Relaxed structures: Fm-3m VN(100) on P-6m2 WC(10-10)

5 cells of VN(100) on 5 of WC(10-10), with [03-1] along [1-21-6]; the film is strained by +0.2% and −2.3% in the plane and +0.8% along its normal. The learned potential PET-MAD placed the film on the substrate, for up to three pairs of terminations. DFT then relaxed up to 6 Å on each side of the interface, with the rest of the substrate held and the rest of the film rigid, and the same atoms of each slab alone.

The interface (25 C, 30 N, 30 V and 25 W atoms), relaxed in r2SCAN+rVV10:
110
Lattice="-5.6658 2.9049 0 -2.8329 -5.8098 0 0 0 38.4" pbc="T T F"
W -5.668 -2.905 7.462
W -2.835 -2.905 7.462
W -5.668 0 7.462
W -2.835 0 7.462
W -0.002 0 7.462
C -4.253 -4.358 8.188
C -7.086 -1.453 8.188
C -4.253 -1.453 8.188
C -1.42 -1.453 8.188
C -4.253 1.452 8.188
W -2.834 -4.357 9.893
W -5.667 -1.452 9.893
W -2.834 -1.452 9.893
W -5.667 1.452 9.893
W -2.834 1.452 9.893
C -7.087 -2.905 10.749
C -4.254 -2.905 10.749
C -1.421 -2.905 10.749
C -4.254 0 10.749
C -1.421 0 10.749
W -5.666 -2.905 12.423
W -2.833 -2.905 12.423
W -5.666 0 12.423
W -2.833 0 12.423
W 0 0 12.423
C -4.249 -4.357 13.262
C -7.082 -1.452 13.262
C -4.249 -1.452 13.262
C -1.416 -1.452 13.262
C -4.249 1.452 13.262
W -2.835 -4.358 14.936
W -5.665 -1.452 14.936
W -2.835 -1.449 14.942
W -2.832 1.449 14.942
W -5.666 1.452 14.938
C -7.084 -2.904 15.768
C -4.25 -2.905 15.772
C -7.082 -0.002 15.769
C -4.239 0.004 15.787
C -1.428 -0.005 15.787
W -5.673 -2.9 17.449
W -8.494 -2.9 17.451
W -2.828 -2.912 17.45
W -5.673 -0.006 17.451
W -2.834 -0.001 17.496
C -7.081 -1.454 18.093
C -4.215 -4.363 18.226
C -1.422 -1.497 18.238
C -4.288 -1.448 18.225
C -4.247 1.496 18.238
V -3.392 -4.148 20.003
V -7.299 -3.474 20.01
V -1.218 -2.335 20.013
V -5.128 -1.652 20
N -5.365 -3.726 20.57
N -3.155 -2.081 20.57
N -7.094 -1.451 20.603
N -0.812 -0.312 20.564
V -2.843 -0.002 20.634
N -4.878 0.318 20.564
V -5.288 -3.693 22.532
N -7.33 -3.46 22.549
V -3.24 -2.115 22.537
N -5.121 -1.688 22.55
V -0.807 -0.421 22.533
N -2.849 0.001 22.47
V -4.901 0.437 22.539
N -3.398 -4.116 22.561
N -1.195 -2.349 22.558
V -7.083 -1.47 22.629
V -2.838 -0.002 24.344
V -3.484 -3.929 24.637
N -5.472 -3.831 24.628
N -3.053 -1.979 24.63
V -5.044 -1.879 24.626
N -0.888 -0.192 24.626
N -4.798 0.194 24.625
V -6.708 0.691 24.641
V -4.645 2.217 24.632
N -7.094 -1.452 24.679
N -3.41 -4.067 26.661
V -5.393 -3.777 26.661
N -1.144 -2.324 26.661
V -3.127 -2.034 26.661
N -5.11 -1.743 26.661
V -7.093 -1.453 26.661
V -0.861 -0.291 26.661
N -2.844 0 26.661
V -4.827 0.29 26.661
N -4.543 2.324 26.661
N -5.391 -3.78 28.701
N -3.125 -2.037 28.701
N -7.091 -1.456 28.701
N -0.859 -0.294 28.701
N -4.825 0.287 28.701
V -3.41 -4.072 28.828
V -1.144 -2.329 28.828
V -5.11 -1.748 28.828
V -2.844 -0.005 28.828
V -4.543 2.319 28.828
V -5.393 -3.778 30.631
V -3.127 -2.035 30.631
V -7.092 -1.454 30.631
V -0.86 -0.292 30.631
V -4.826 0.289 30.631
N -3.406 -4.066 30.89
N -1.139 -2.323 30.89
N -5.105 -1.742 30.89
N -2.839 0.001 30.89
N -4.539 2.325 30.89

The strained slab of Fm-3m VN(100) alone (30 N and 30 V atoms), relaxed in r2SCAN+rVV10:
60
Lattice="-5.6658 2.9049 0 -2.8329 -5.8098 0 0 0 24" pbc="T T F"
N -3.42 -2.498 6.688
N -7.334 -1.851 6.665
N -1.11 -0.745 6.706
N -5.648 -4.233 6.761
N -5.075 -0.119 6.786
V -3.657 -4.548 6.989
V -1.435 -2.744 6.988
V -5.382 -2.182 6.997
V -3.094 -0.529 7.015
V -4.775 1.984 7.003
V -5.686 -4.105 8.819
V -3.34 -2.353 8.798
V -7.343 -1.942 8.799
V -1.142 -0.697 8.825
V -5.051 -0.194 8.82
N -3.663 -4.449 8.901
N -1.387 -2.773 8.916
N -4.84 1.868 8.946
N -5.343 -2.157 8.953
N -3.081 -0.35 8.965
N -5.645 -4.24 10.948
N -3.383 -2.476 10.938
N -7.348 -1.925 10.93
N -1.109 -0.746 10.953
N -5.097 -0.176 10.962
V -3.658 -4.548 11.091
V -1.417 -2.854 11.116
V -5.369 -2.26 11.121
V -3.097 -0.481 11.109
V -4.795 1.797 11.119
N -3.644 -4.315 13.044
V -5.627 -4.025 13.044
N -1.378 -2.572 13.044
V -3.361 -2.282 13.044
N -5.344 -1.991 13.044
V -7.327 -1.701 13.044
V -1.095 -0.539 13.044
N -3.077 -0.248 13.044
V -5.061 0.042 13.044
N -4.777 2.075 13.044
N -5.625 -4.028 15.084
N -3.359 -2.285 15.084
N -7.325 -1.704 15.084
N -1.093 -0.542 15.084
N -5.059 0.039 15.084
V -3.644 -4.319 15.212
V -1.378 -2.577 15.212
V -5.344 -1.996 15.212
V -3.077 -0.253 15.212
V -4.777 2.071 15.212
V -5.627 -4.026 17.014
V -3.36 -2.283 17.014
V -7.326 -1.702 17.014
V -1.094 -0.54 17.014
V -5.06 0.041 17.014
N -3.639 -4.314 17.274
N -1.373 -2.571 17.274
N -5.339 -1.99 17.274
N -3.073 -0.247 17.274
N -4.773 2.077 17.274
